Relaxed structures: Cmcm ZrSi2(010) on Fm-3m NaCl(100)

9 cells of ZrSi2(010) on 8 of NaCl(100), with [100] along [001]; the film is strained by +1.0% and +0.5% in the plane and −0.4% along its normal. The learned potential PET-MAD placed the film on the substrate, for up to three pairs of terminations. DFT then relaxed up to 6 Å on each side of the interface, with the rest of the substrate held and the rest of the film rigid, and the same atoms of each slab alone.

The strained slab of Cmcm ZrSi2(010) alone (72 Si and 36 Zr atoms), relaxed in r2SCAN+rVV10:
108
Lattice="7.8509 7.8509 0 -7.8509 7.8509 0 0 0 25.6" pbc="T T F"
Zr 1.911 2.03 6.563
Zr -0.706 4.647 6.563
Zr 4.528 4.647 6.563
Zr -3.323 7.264 6.563
Zr 1.911 7.264 6.563
Zr 7.145 7.264 6.563
Zr -0.706 9.881 6.563
Zr 4.528 9.881 6.563
Zr 1.911 12.498 6.563
Si -0.706 2.03 6.948
Si -3.323 4.647 6.948
Si 1.911 4.647 6.948
Si -5.94 7.264 6.948
Si -0.706 7.264 6.948
Si 4.528 7.264 6.948
Si -3.323 9.881 6.948
Si 1.911 9.881 6.948
Si -0.706 12.498 6.948
Si 0.603 0.722 8.632
Si -2.014 3.339 8.632
Si 3.22 3.338 8.632
Si -4.631 5.956 8.632
Si 0.603 5.955 8.632
Si 5.837 5.955 8.632
Si -2.014 8.572 8.632
Si 3.22 8.572 8.632
Si 0.603 11.189 8.632
Zr 0.603 3.338 9.508
Zr -2.014 5.955 9.508
Zr 3.22 5.955 9.508
Zr -4.631 8.572 9.508
Zr 0.603 8.572 9.508
Zr 5.837 8.572 9.508
Zr -2.014 11.189 9.508
Zr 3.22 11.189 9.508
Zr 0.603 13.806 9.508
Si -0.704 2.03 11.623
Si 1.91 2.029 11.622
Si -3.321 4.647 11.623
Si -0.707 4.646 11.622
Si 1.913 4.647 11.623
Si 4.527 4.646 11.622
Si -5.938 7.264 11.623
Si -3.324 7.263 11.622
Si -0.704 7.264 11.623
Si 1.91 7.263 11.622
Si 4.53 7.264 11.623
Si 7.144 7.263 11.622
Si -3.321 9.881 11.623
Si -0.707 9.88 11.622
Si 1.913 9.881 11.623
Si 4.527 9.88 11.622
Si -0.704 12.498 11.623
Si 1.91 12.497 11.622
Zr 0.6 0.721 13.754
Zr -2.017 3.338 13.754
Zr 3.217 3.337 13.754
Zr -4.634 5.955 13.754
Zr 0.6 5.955 13.754
Zr 5.834 5.955 13.754
Zr -2.017 8.572 13.754
Zr 3.217 8.572 13.754
Zr 0.6 11.188 13.754
Si 0.602 3.336 14.544
Si -2.015 5.953 14.544
Si 3.219 5.953 14.544
Si -4.632 8.57 14.544
Si 0.602 8.57 14.544
Si 5.836 8.57 14.544
Si -2.015 11.187 14.544
Si 3.219 11.187 14.544
Si 0.602 13.804 14.544
Si 1.909 2.032 16.096
Si -0.708 4.649 16.096
Si 4.525 4.649 16.096
Si -3.325 7.266 16.096
Si 1.908 7.266 16.096
Si 7.142 7.266 16.096
Si -0.708 9.883 16.096
Si 4.525 9.883 16.096
Si 1.908 12.5 16.096
Zr -0.71 2.029 16.831
Zr -3.327 4.646 16.831
Zr 1.907 4.646 16.831
Zr -5.943 7.263 16.831
Zr -0.71 7.263 16.831
Zr 4.524 7.263 16.831
Zr -3.327 9.88 16.831
Zr 1.907 9.88 16.831
Zr -0.71 12.497 16.831
Si 0.6 0.727 18.995
Si -2.017 3.344 18.995
Si 0.606 3.332 18.993
Si 3.217 3.344 18.995
Si -2.011 5.949 18.993
Si 3.223 5.949 18.993
Si -4.634 5.961 18.995
Si 0.6 5.961 18.995
Si 5.834 5.961 18.995
Si -4.628 8.566 18.993
Si -2.017 8.578 18.995
Si 0.606 8.566 18.993
Si 3.217 8.578 18.995
Si 5.84 8.566 18.993
Si -2.011 11.183 18.993
Si 0.6 11.195 18.995
Si 3.223 11.182 18.993
Si 0.606 13.799 18.993

The interface (56 Cl, 56 Na, 72 Si and 36 Zr atoms), relaxed in r2SCAN+rVV10:
220
Lattice="7.8509 7.8509 0 -7.8509 7.8509 0 0 0 46.08" pbc="T T F"
Cl -1.96 1.96 6.819
Cl -5.885 5.886 6.819
Cl -1.96 5.886 6.819
Cl 1.966 5.886 6.819
Cl -5.885 9.811 6.819
Cl -1.96 9.811 6.819
Cl 1.966 9.811 6.819
Cl -1.96 13.737 6.819
Na -3.922 3.925 6.925
Na 0.003 3.925 6.925
Na 0.003 7.85 6.925
Na 3.929 7.85 6.925
Na -7.848 7.85 6.925
Na -3.922 7.85 6.925
Na -3.922 11.775 6.925
Na 0.003 11.775 6.925
Na -1.952 1.968 9.633
Na -5.877 5.893 9.633
Na -1.952 5.893 9.633
Na 1.974 5.893 9.633
Na -5.877 9.819 9.633
Na -1.952 9.819 9.633
Na 1.974 9.819 9.633
Na -1.952 13.744 9.633
Cl -3.923 3.925 9.664
Cl 0.002 3.925 9.664
Cl -7.848 7.85 9.664
Cl -3.923 7.85 9.664
Cl 0.003 7.85 9.664
Cl 3.928 7.85 9.664
Cl -3.923 11.776 9.664
Cl 0.003 11.776 9.664
Na 0 0 12.431
Cl -1.963 1.963 12.431
Cl 1.963 1.963 12.431
Na -3.925 3.926 12.431
Na 0 3.926 12.431
Na 3.926 3.926 12.431
Cl -5.888 5.888 12.431
Cl -1.963 5.888 12.431
Cl 1.963 5.888 12.431
Cl 5.888 5.888 12.431
Na -3.925 7.851 12.431
Na 0 7.851 12.431
Na 3.925 7.851 12.431
Cl -1.963 9.814 12.431
Cl 1.963 9.814 12.431
Na 0 11.776 12.431
Cl 0 0 15.207
Na -1.963 1.963 15.207
Na 1.963 1.963 15.207
Cl -3.925 3.926 15.207
Cl 0 3.926 15.207
Cl 3.926 3.926 15.207
Na -5.888 5.888 15.207
Na -1.963 5.888 15.207
Na 1.963 5.888 15.207
Na 5.888 5.888 15.207
Cl -3.925 7.851 15.207
Cl 0 7.851 15.207
Cl 3.925 7.851 15.207
Na -1.963 9.814 15.207
Na 1.963 9.814 15.207
Cl 0 11.776 15.207
Na 0 0 17.982
Cl -1.963 1.963 17.982
Cl 1.963 1.963 17.982
Na -3.925 3.926 17.982
Na 0 3.926 17.982
Na 3.926 3.926 17.982
Cl -5.888 5.888 17.982
Cl -1.963 5.888 17.982
Cl 1.963 5.888 17.982
Cl 5.888 5.888 17.982
Na -3.925 7.851 17.982
Na 0 7.851 17.982
Na 3.925 7.851 17.982
Cl -1.963 9.814 17.982
Cl 1.963 9.814 17.982
Na 0 11.776 17.982
Cl -3.924 3.93 20.742
Cl 0.018 3.915 20.75
Na -1.947 5.888 20.748
Na 1.972 5.882 20.746
Cl 0.025 7.85 20.747
Na -1.947 9.812 20.749
Na 1.972 9.819 20.747
Cl -3.924 11.77 20.743
Cl 0.017 11.785 20.75
Na -1.962 1.964 20.756
Na -5.878 5.881 20.783
Cl -7.829 7.851 20.777
Cl -3.934 7.851 20.764
Cl 3.925 7.851 20.752
Na -5.878 9.82 20.784
Na -1.962 13.736 20.757
Cl -1.971 1.975 23.502
Na -3.887 3.945 23.519
Na -0.004 3.907 23.536
Cl -1.934 5.883 23.483
Na -7.836 7.85 23.544
Na -3.907 7.849 23.537
Na -0.001 7.849 23.542
Na 3.956 7.849 23.541
Cl -1.933 9.815 23.484
Na -3.888 11.755 23.52
Na -0.004 11.793 23.536
Cl -1.971 13.725 23.503
Cl 1.994 2.001 23.639
Cl 1.984 5.872 23.555
Cl 1.986 9.83 23.559
Cl 1.994 13.7 23.632
Si 2.156 5.24 26.526
Si 2.154 10.444 26.517
Si -0.475 2.601 26.708
Si -3.069 5.229 26.728
Si -5.695 7.841 26.723
Si -3.07 10.457 26.727
Si -0.473 13.082 26.709
Si -0.462 7.842 26.751
Si 4.778 7.843 26.751
Zr 2.151 2.611 27.091
Zr 2.151 13.074 27.093
Zr -0.456 5.226 27.179
Zr 4.771 5.23 27.16
Zr -3.075 7.843 27.22
Zr 2.156 7.843 27.175
Zr 7.39 7.842 27.235
Zr -0.456 10.459 27.177
Zr 4.77 10.455 27.16
Si 0.858 1.311 29.284
Si -1.77 3.916 29.28
Si 0.857 3.912 29.26
Si 3.458 3.914 29.254
Si -4.393 6.523 29.278
Si -1.765 6.531 29.301
Si 0.849 6.534 29.281
Si 3.466 6.534 29.277
Si 6.077 6.53 29.299
Si -4.394 9.163 29.278
Si -1.765 9.153 29.299
Si 0.848 9.15 29.283
Si 3.466 9.152 29.275
Si 6.077 9.154 29.301
Si -1.77 11.768 29.281
Si 0.857 11.772 29.259
Si 3.458 11.772 29.255
Si 0.858 14.373 29.286
Zr -0.46 2.608 31.413
Zr -3.077 5.225 31.413
Zr 2.157 5.225 31.413
Zr -5.694 7.842 31.413
Zr -0.46 7.842 31.413
Zr 4.774 7.842 31.413
Zr -3.077 10.459 31.413
Zr 2.157 10.459 31.413
Zr -0.46 13.076 31.413
Si 2.159 2.607 32.203
Si -0.458 5.224 32.203
Si 4.776 5.224 32.203
Si -3.075 7.841 32.203
Si 2.159 7.841 32.203
Si 7.393 7.841 32.203
Si -0.458 10.458 32.203
Si 4.776 10.458 32.203
Si 2.159 13.075 32.203
Si 0.852 3.919 33.739
Si -1.765 6.536 33.739
Si 3.469 6.535 33.739
Si -4.382 9.153 33.739
Si 0.852 9.153 33.739
Si 6.086 9.152 33.739
Si -1.765 11.769 33.739
Si 3.469 11.769 33.739
Si 0.852 14.386 33.739
Zr 0.851 1.302 34.53
Zr -1.766 3.919 34.53
Zr 3.468 3.919 34.53
Zr -4.383 6.536 34.53
Zr 0.851 6.536 34.53
Zr 6.085 6.536 34.53
Zr -1.766 9.153 34.53
Zr 3.468 9.153 34.53
Zr 0.851 11.77 34.53
Si -0.456 2.611 36.676
Si 2.159 2.613 36.677
Si -3.073 5.228 36.676
Si -0.457 5.23 36.677
Si 2.161 5.228 36.676
Si 4.777 5.23 36.677
Si -5.69 7.845 36.676
Si -3.075 7.847 36.677
Si -0.456 7.845 36.676
Si 2.159 7.847 36.677
Si 4.778 7.845 36.676
Si 7.393 7.847 36.677
Si -3.073 10.461 36.676
Si -0.458 10.464 36.677
Si 2.161 10.461 36.676
Si 4.777 10.464 36.677
Si -0.456 13.078 36.676
Si 2.16 13.081 36.677
Zr 0.847 3.918 38.788
Zr -1.77 6.534 38.788
Zr 3.464 6.534 38.788
Zr -4.387 9.151 38.788
Zr 0.847 9.151 38.788
Zr 6.081 9.151 38.788
Zr -1.77 11.768 38.788
Zr 3.464 11.768 38.788
Zr 0.847 14.385 38.788
Si 0.846 1.3 39.344
Si -1.771 3.917 39.344
Si 3.463 3.917 39.344
Si -4.388 6.534 39.344
Si 0.846 6.534 39.344
Si 6.08 6.534 39.344
Si -1.771 9.151 39.344
Si 3.463 9.151 39.344
Si 0.846 11.768 39.344

The strained slab of Cmcm ZrSi2(010) alone (72 Si and 36 Zr atoms), relaxed in r2SCAN+rVV10:
108
Lattice="7.8509 7.8509 0 -7.8509 7.8509 0 0 0 25.92" pbc="T T F"
Si -0.439 7.843 6.649
Si -3.055 10.459 6.644
Si -0.438 2.609 6.656
Si -3.056 5.227 6.652
Si 2.178 5.225 6.65
Si -5.672 7.843 6.652
Si 4.795 7.842 6.656
Si 2.177 10.46 6.651
Si -0.439 13.075 6.65
Zr 2.18 2.609 7.154
Zr -0.438 5.226 7.154
Zr 4.795 5.223 7.154
Zr -3.055 7.844 7.154
Zr 2.177 7.842 7.154
Zr 7.413 7.841 7.153
Zr -0.44 10.459 7.154
Zr 4.794 10.46 7.154
Zr 2.178 13.076 7.154
Si 0.869 1.301 9.269
Si -1.747 3.918 9.269
Si 0.869 3.917 9.275
Si 3.486 3.918 9.27
Si -4.364 6.535 9.269
Si -1.748 6.534 9.275
Si 0.87 6.535 9.269
Si 3.487 6.534 9.274
Si 6.103 6.535 9.269
Si -4.364 9.151 9.275
Si -1.748 9.152 9.27
Si 0.87 9.151 9.275
Si 3.486 9.151 9.269
Si 6.104 9.151 9.274
Si -1.747 11.768 9.275
Si 0.869 11.768 9.269
Si 3.486 11.768 9.275
Si 0.87 14.385 9.274
Zr -0.439 2.609 11.412
Zr -3.055 5.226 11.412
Zr 2.179 5.226 11.412
Zr -5.672 7.843 11.412
Zr -0.439 7.843 11.412
Zr 4.795 7.843 11.412
Zr -3.055 10.46 11.412
Zr 2.179 10.46 11.412
Zr -0.438 13.077 11.412
Si 2.18 2.607 12.201
Si -0.437 5.224 12.201
Si 4.797 5.224 12.201
Si -3.054 7.841 12.201
Si 2.18 7.841 12.201
Si 7.414 7.841 12.201
Si -0.437 10.458 12.201
Si 4.797 10.458 12.201
Si 2.18 13.075 12.201
Si 0.873 3.919 13.737
Si -1.744 6.536 13.737
Si 3.49 6.536 13.737
Si -4.361 9.153 13.737
Si 0.873 9.153 13.737
Si 6.107 9.153 13.737
Si -1.744 11.77 13.737
Si 3.49 11.77 13.737
Si 0.873 14.387 13.737
Zr 0.872 1.302 14.528
Zr -1.745 3.919 14.528
Zr 3.489 3.919 14.528
Zr -4.362 6.536 14.528
Zr 0.872 6.536 14.528
Zr 6.106 6.536 14.528
Zr -1.745 9.153 14.528
Zr 3.489 9.153 14.528
Zr 0.872 11.77 14.528
Si -0.435 2.611 16.674
Si 2.181 2.614 16.675
Si -3.052 5.228 16.674
Si -0.436 5.231 16.675
Si 2.182 5.228 16.674
Si 4.798 5.231 16.675
Si -5.669 7.845 16.674
Si -3.053 7.848 16.675
Si -0.435 7.845 16.674
Si 2.181 7.848 16.675
Si 4.799 7.845 16.674
Si 7.415 7.848 16.675
Si -3.052 10.462 16.674
Si -0.436 10.465 16.675
Si 2.182 10.462 16.674
Si 4.798 10.465 16.675
Si -0.435 13.079 16.674
Si 2.181 13.082 16.675
Zr 0.868 3.918 18.786
Zr -1.749 6.535 18.786
Zr 3.485 6.535 18.786
Zr -4.366 9.152 18.786
Zr 0.868 9.152 18.786
Zr 6.102 9.152 18.786
Zr -1.749 11.769 18.786
Zr 3.485 11.769 18.786
Zr 0.868 14.386 18.786
Si 0.867 1.3 19.343
Si -1.75 3.917 19.343
Si 3.484 3.917 19.343
Si -4.367 6.534 19.343
Si 0.867 6.534 19.343
Si 6.101 6.534 19.343
Si -1.75 9.151 19.343
Si 3.484 9.151 19.343
Si 0.867 11.768 19.343

The interface (56 Cl, 56 Na, 72 Si and 36 Zr atoms), relaxed in r2SCAN+rVV10:
220
Lattice="7.8509 7.8509 0 -7.8509 7.8509 0 0 0 46.08" pbc="T T F"
Cl -1.96 1.96 6.827
Cl -5.885 5.886 6.827
Cl -1.96 5.886 6.827
Cl 1.966 5.886 6.827
Cl -5.885 9.811 6.827
Cl -1.96 9.811 6.827
Cl 1.966 9.811 6.827
Cl -1.96 13.737 6.827
Na -3.922 3.925 6.933
Na 0.003 3.925 6.933
Na 0.003 7.85 6.933
Na 3.929 7.85 6.933
Na -7.848 7.85 6.933
Na -3.922 7.85 6.933
Na -3.922 11.775 6.933
Na 0.003 11.775 6.933
Na -1.952 1.968 9.64
Na -5.877 5.893 9.64
Na -1.952 5.893 9.64
Na 1.974 5.893 9.64
Na -5.877 9.819 9.64
Na -1.952 9.819 9.64
Na 1.974 9.819 9.64
Na -1.952 13.744 9.64
Cl -3.923 3.925 9.672
Cl 0.002 3.925 9.672
Cl -7.848 7.85 9.672
Cl -3.923 7.85 9.672
Cl 0.003 7.85 9.672
Cl 3.928 7.85 9.672
Cl -3.923 11.776 9.672
Cl 0.003 11.776 9.672
Na 0 0 12.439
Cl -1.963 1.963 12.439
Cl 1.963 1.963 12.439
Na -3.925 3.926 12.439
Na 0 3.926 12.439
Na 3.926 3.926 12.439
Cl -5.888 5.888 12.439
Cl -1.963 5.888 12.439
Cl 1.963 5.888 12.439
Cl 5.888 5.888 12.439
Na -3.925 7.851 12.439
Na 0 7.851 12.439
Na 3.925 7.851 12.439
Cl -1.963 9.814 12.439
Cl 1.963 9.814 12.439
Na 0 11.776 12.439
Cl 0 0 15.214
Na -1.963 1.963 15.214
Na 1.963 1.963 15.214
Cl -3.925 3.926 15.214
Cl 0 3.926 15.214
Cl 3.926 3.926 15.214
Na -5.888 5.888 15.214
Na -1.963 5.888 15.214
Na 1.963 5.888 15.214
Na 5.888 5.888 15.214
Cl -3.925 7.851 15.214
Cl 0 7.851 15.214
Cl 3.925 7.851 15.214
Na -1.963 9.814 15.214
Na 1.963 9.814 15.214
Cl 0 11.776 15.214
Na 0 0 17.99
Cl -1.963 1.963 17.99
Cl 1.963 1.963 17.99
Na -3.925 3.926 17.99
Na 0 3.926 17.99
Na 3.926 3.926 17.99
Cl -5.888 5.888 17.99
Cl -1.963 5.888 17.99
Cl 1.963 5.888 17.99
Cl 5.888 5.888 17.99
Na -3.925 7.851 17.99
Na 0 7.851 17.99
Na 3.925 7.851 17.99
Cl -1.963 9.814 17.99
Cl 1.963 9.814 17.99
Na 0 11.776 17.99
Cl 3.906 3.921 20.748
Na 5.885 5.885 20.732
Na -1.966 9.817 20.75
Cl 0.004 11.772 20.736
Cl -0.001 0.015 20.757
Na 1.961 1.962 20.782
Cl -3.92 3.925 20.782
Cl -0.008 3.925 20.801
Na -1.966 5.882 20.802
Na 1.962 5.885 20.788
Cl -3.927 7.839 20.762
Cl -0.006 7.832 20.765
Cl 3.917 7.859 20.756
Na 1.954 9.813 20.766
Na 5.884 9.813 20.797
Na 1.952 13.736 20.769
Cl -1.97 13.73 23.427
Na 3.924 7.835 23.508
Na -3.935 7.853 23.505
Na -0.007 7.857 23.515
Cl -1.969 9.816 23.479
Cl 1.941 9.804 23.533
Na -3.912 11.774 23.509
Na -0.023 11.776 23.498
Na 3.892 11.763 23.548
Cl 1.937 13.733 23.542
Na -0.015 15.682 23.512
Na 0.009 3.911 23.582
Cl 1.966 5.879 23.604
Cl -5.884 9.803 23.584
Cl 5.878 9.806 23.64
Cl -1.973 5.873 23.665
Si 4.277 7.529 26.741
Si 7.07 7.503 26.775
Si -3.69 7.809 26.76
Si -0.689 7.804 26.792
Si -0.785 2.502 26.938
Si -3.636 4.874 26.883
Si -0.769 4.899 26.907
Si 4.431 4.975 26.87
Si -6.139 7.649 26.924
Si 1.745 7.699 26.923
Si -3.469 10.284 26.921
Si -0.89 10.257 26.935
Si 4.242 10.323 26.923
Si -0.915 12.841 26.896
Si 1.641 2.48 26.994
Si 1.633 4.925 26.971
Si 1.794 10.301 26.987
Si 1.8 12.788 26.972
Zr -2.204 6.357 28.867
Zr 3.033 6.308 29.049
Zr 5.663 8.928 28.95
Zr -4.833 8.977 29.106
Zr 0.443 8.97 29.14
Zr -2.185 11.562 29.136
Zr 0.434 14.154 29.096
Zr 0.42 3.715 29.238
Zr 3.038 11.555 29.218
Si 0.406 1.08 29.789
Si -2.194 3.719 29.768
Si 3.045 3.72 29.803
Si -4.796 6.344 29.78
Si 0.409 6.339 29.782
Si 5.656 6.331 29.786
Si -2.197 8.941 29.784
Si 3.058 8.929 29.788
Si 0.423 11.564 29.815
Si -0.885 2.404 31.367
Si -3.502 5.021 31.367
Si 1.732 5.021 31.367
Si -6.119 7.638 31.367
Si -0.885 7.638 31.367
Si 4.349 7.638 31.367
Si -3.502 10.255 31.367
Si 1.732 10.255 31.367
Si -0.885 12.872 31.367
Zr 1.731 2.404 32.158
Zr -0.886 5.021 32.158
Zr 4.348 5.021 32.158
Zr -3.503 7.638 32.158
Zr 1.731 7.638 32.158
Zr 6.965 7.638 32.158
Zr -0.886 10.255 32.158
Zr 4.348 10.255 32.158
Zr 1.731 12.872 32.158
Si 0.425 1.094 34.29
Si -2.192 3.711 34.29
Si 0.422 3.71 34.289
Si 3.042 3.711 34.29
Si -4.809 6.328 34.29
Si -2.195 6.327 34.289
Si 0.425 6.328 34.29
Si 3.039 6.327 34.289
Si 5.659 6.328 34.29
Si -4.812 8.944 34.289
Si -2.192 8.945 34.29
Si 0.422 8.944 34.289
Si 3.042 8.945 34.29
Si 5.656 8.944 34.289
Si -2.195 11.561 34.289
Si 0.425 11.562 34.29
Si 3.039 11.561 34.289
Si 0.422 14.178 34.289
Zr -0.888 2.403 36.397
Zr -3.505 5.02 36.397
Zr 1.728 5.02 36.397
Zr -6.122 7.637 36.397
Zr -0.888 7.637 36.397
Zr 4.346 7.637 36.397
Zr -3.505 10.254 36.397
Zr 1.728 10.254 36.397
Zr -0.889 12.871 36.397
Si 1.731 2.401 37.291
Si -0.886 5.018 37.291
Si 4.348 5.018 37.291
Si -3.503 7.635 37.291
Si 1.73 7.635 37.291
Si 6.964 7.635 37.291
Si -0.886 10.252 37.291
Si 4.348 10.252 37.291
Si 1.73 12.869 37.291
Si 0.417 3.711 38.975
Si -2.2 6.328 38.975
Si 3.034 6.328 38.975
Si -4.817 8.945 38.975
Si 0.417 8.945 38.975
Si 5.651 8.945 38.975
Si -2.2 11.562 38.975
Si 3.034 11.562 38.975
Si 0.417 14.179 38.975
Zr 0.418 1.094 39.307
Zr -2.199 3.711 39.307
Zr 3.035 3.711 39.307
Zr -4.816 6.328 39.307
Zr 0.418 6.328 39.307
Zr 5.652 6.328 39.307
Zr -2.199 8.945 39.307
Zr 3.035 8.945 39.307
Zr 0.418 11.562 39.307

The strained slab of Cmcm ZrSi2(010) alone (72 Si and 36 Zr atoms), relaxed in r2SCAN+rVV10:
108
Lattice="7.8509 7.8509 0 -7.8509 7.8509 0 0 0 25.6" pbc="T T F"
Si -0.887 2.399 6.579
Si 1.724 2.402 6.575
Si -3.502 5.016 6.57
Si -0.885 5.008 6.577
Si 1.722 5.005 6.575
Si 4.348 5.01 6.569
Si -6.128 7.623 6.577
Si -3.505 7.628 6.571
Si -0.883 7.636 6.58
Si 1.72 7.639 6.576
Si 4.35 7.634 6.572
Si 6.965 7.626 6.579
Si -3.505 10.248 6.572
Si -0.882 10.24 6.578
Si 1.719 10.237 6.577
Si 4.35 10.242 6.57
Si -0.884 12.869 6.578
Si 1.721 12.872 6.574
Zr 0.419 3.704 8.808
Zr -2.196 6.321 8.8
Zr 3.036 6.321 8.795
Zr -4.815 8.938 8.798
Zr 0.419 8.938 8.811
Zr 5.655 8.938 8.803
Zr -2.196 11.554 8.8
Zr 3.036 11.555 8.795
Zr 0.419 14.172 8.808
Si 0.42 1.087 9.469
Si -2.199 3.704 9.469
Si 3.037 3.704 9.468
Si -4.814 6.321 9.468
Si 0.42 6.321 9.469
Si 5.652 6.32 9.469
Si -2.199 8.938 9.469
Si 3.037 8.938 9.468
Si 0.42 11.555 9.469
Si -0.889 2.396 11.056
Si -3.506 5.013 11.056
Si 1.728 5.013 11.056
Si -6.123 7.63 11.056
Si -0.889 7.63 11.056
Si 4.345 7.63 11.056
Si -3.506 10.247 11.056
Si 1.728 10.247 11.056
Si -0.889 12.864 11.056
Zr 1.727 2.396 11.847
Zr -0.89 5.013 11.847
Zr 4.344 5.013 11.847
Zr -3.507 7.63 11.847
Zr 1.727 7.63 11.847
Zr 6.961 7.63 11.847
Zr -0.89 10.247 11.847
Zr 4.344 10.247 11.847
Zr 1.727 12.864 11.847
Si 0.42 1.086 13.979
Si -2.197 3.703 13.979
Si 0.418 3.702 13.978
Si 3.037 3.703 13.979
Si -4.814 6.32 13.979
Si -2.199 6.319 13.978
Si 0.42 6.32 13.979
Si 3.035 6.319 13.978
Si 5.654 6.32 13.979
Si -4.816 8.936 13.978
Si -2.197 8.937 13.979
Si 0.418 8.936 13.978
Si 3.037 8.937 13.979
Si 5.652 8.936 13.978
Si -2.199 11.553 13.978
Si 0.42 11.554 13.979
Si 3.035 11.553 13.978
Si 0.418 14.17 13.978
Zr -0.893 2.395 16.086
Zr -3.51 5.012 16.086
Zr 1.724 5.012 16.086
Zr -6.127 7.629 16.086
Zr -0.893 7.629 16.086
Zr 4.341 7.629 16.086
Zr -3.51 10.246 16.086
Zr 1.724 10.246 16.086
Zr -0.893 12.863 16.086
Si 1.726 2.393 16.98
Si -0.891 5.01 16.98
Si 4.343 5.01 16.98
Si -3.508 7.627 16.98
Si 1.726 7.627 16.98
Si 6.96 7.627 16.98
Si -0.891 10.244 16.98
Si 4.343 10.244 16.98
Si 1.726 12.861 16.98
Si 0.413 3.703 18.664
Si -2.204 6.32 18.664
Si 3.03 6.32 18.664
Si -4.821 8.937 18.664
Si 0.413 8.937 18.664
Si 5.646 8.937 18.664
Si -2.204 11.554 18.664
Si 3.029 11.554 18.664
Si 0.413 14.171 18.664
Zr 0.414 1.086 18.996
Zr -2.203 3.703 18.996
Zr 3.031 3.703 18.996
Zr -4.82 6.32 18.996
Zr 0.414 6.32 18.996
Zr 5.648 6.32 18.996
Zr -2.203 8.937 18.996
Zr 3.031 8.937 18.996
Zr 0.414 11.554 18.996
